Relaxed crystal structures

Rh3Ga5 (P-1), relaxed in r2SCAN+rVV10:
{"group": "P-1", "cell": {"a": 4.948, "b": 6.629, "c": 7.869, "alpha": 100.92, "beta": 104.66, "gamma": 101.38}, "sites": [["Rh", "2i", 0.0446, 0.3042, 0.4215], ["Rh", "2i", 0.1349, 0.3271, 0.0503], ["Rh", "2i", 0.3474, 0.0139, 0.2243], ["Ga", "2i", 0.0519, 0.6417, 0.2733], ["Ga", "2i", 0.1824, 0.9742, 0.8728], ["Ga", "2i", 0.2737, 0.0404, 0.5366], ["Ga", "2i", 0.4145, 0.6779, 0.0471], ["Ga", "2i", 0.4589, 0.5937, 0.6527]]}

LaRh2Ga2 (P4/nmm), relaxed in r2SCAN+rVV10:
{"group": "P4/nmm", "origin": 2, "cell": {"a": 4.32, "c": 9.972}, "sites": [["La", "2c", 0.25, 0.25, 0.7603], ["Rh", "2a", 0.75, 0.25, 0], ["Rh", "2c", 0.25, 0.25, 0.3732], ["Ga", "2b", 0.75, 0.25, 0.5], ["Ga", "2c", 0.25, 0.25, 0.1227]]}

LaRh3Ga2 (P6/mmm), relaxed in r2SCAN+rVV10:
{"group": "P6/mmm", "cell": {"a": 5.63, "c": 3.781}, "sites": [["La", "1a", 0, 0, 0], ["Ga", "2c", "1/3", "2/3", 0], ["Rh", "3g", 0.5, 0, 0.5]]}

ThRh3Ga2 (P6/mmm), relaxed in r2SCAN+rVV10:
{"group": "P6/mmm", "cell": {"a": 5.559, "c": 3.805}, "sites": [["Th", "1a", 0, 0, 0], ["Ga", "2c", "1/3", "2/3", 0], ["Rh", "3g", 0.5, 0, 0.5]]}

AcRh3Ga2 (P6/mmm), relaxed in r2SCAN+rVV10:
{"group": "P6/mmm", "cell": {"a": 5.711, "c": 3.78}, "sites": [["Ac", "1a", 0, 0, 0], ["Ga", "2c", "1/3", "2/3", 0], ["Rh", "3g", 0.5, 0, 0.5]]}

ThRhGa (P-62m), relaxed in r2SCAN+rVV10:
{"group": "P-62m", "cell": {"a": 7.143, "c": 4.088}, "sites": [["Th", "3g", 0.5841, 0, 0.5], ["Ga", "3f", 0.2334, 0, 0], ["Rh", "2c", "1/3", "2/3", 0], ["Rh", "1b", 0, 0, 0.5]]}

Rh3Ga2Pb (P6/mmm), relaxed in r2SCAN+rVV10:
{"group": "P6/mmm", "cell": {"a": 5.599, "c": 3.859}, "sites": [["Pb", "1a", 0, 0, 0], ["Ga", "2d", "1/3", "2/3", 0.5], ["Rh", "3f", 0.5, 0, 0]]}

YRh3Ga2 (P6/mmm), relaxed in r2SCAN+rVV10:
{"group": "P6/mmm", "cell": {"a": 5.542, "c": 3.762}, "sites": [["Y", "1a", 0, 0, 0], ["Ga", "2c", "1/3", "2/3", 0], ["Rh", "3g", 0.5, 0, 0.5]]}

YRh3Ga2 (Imma), relaxed in r2SCAN+rVV10:
{"group": "Imma", "cell": {"a": 7.506, "b": 9.586, "c": 5.543}, "sites": [["Y", "4e", 0, 0.25, 0.7149], ["Rh", "4c", 0.25, 0.25, 0.25], ["Rh", "8f", 0.2698, 0, 0], ["Ga", "8h", 0, 0.0828, 0.2142]]}

YRhGa2 (Cmcm), relaxed in r2SCAN+rVV10:
{"group": "Cmcm", "cell": {"a": 4.291, "b": 10.001, "c": 6.662}, "sites": [["Y", "4c", 0, 0.4195, 0.25], ["Rh", "4c", 0, 0.7041, 0.25], ["Ga", "8f", 0, 0.1359, 0.0558]]}

BaRh2Ga2 (I4/mmm), relaxed in r2SCAN+rVV10:
{"group": "I4/mmm", "cell": {"a": 4.408, "c": 10.417}, "sites": [["Ba", "2a", 0, 0, 0], ["Rh", "4d", 0, 0.5, 0.25], ["Ga", "4e", 0, 0, 0.3567]]}

LaRh3Ga2 (P6/mmm), relaxed in PBE:
{"group": "P6/mmm", "cell": {"a": 5.678, "c": 3.842}, "sites": [["La", "1a", 0, 0, 0], ["Ga", "2c", "1/3", "2/3", 0], ["Rh", "3g", 0.5, 0, 0.5]]}
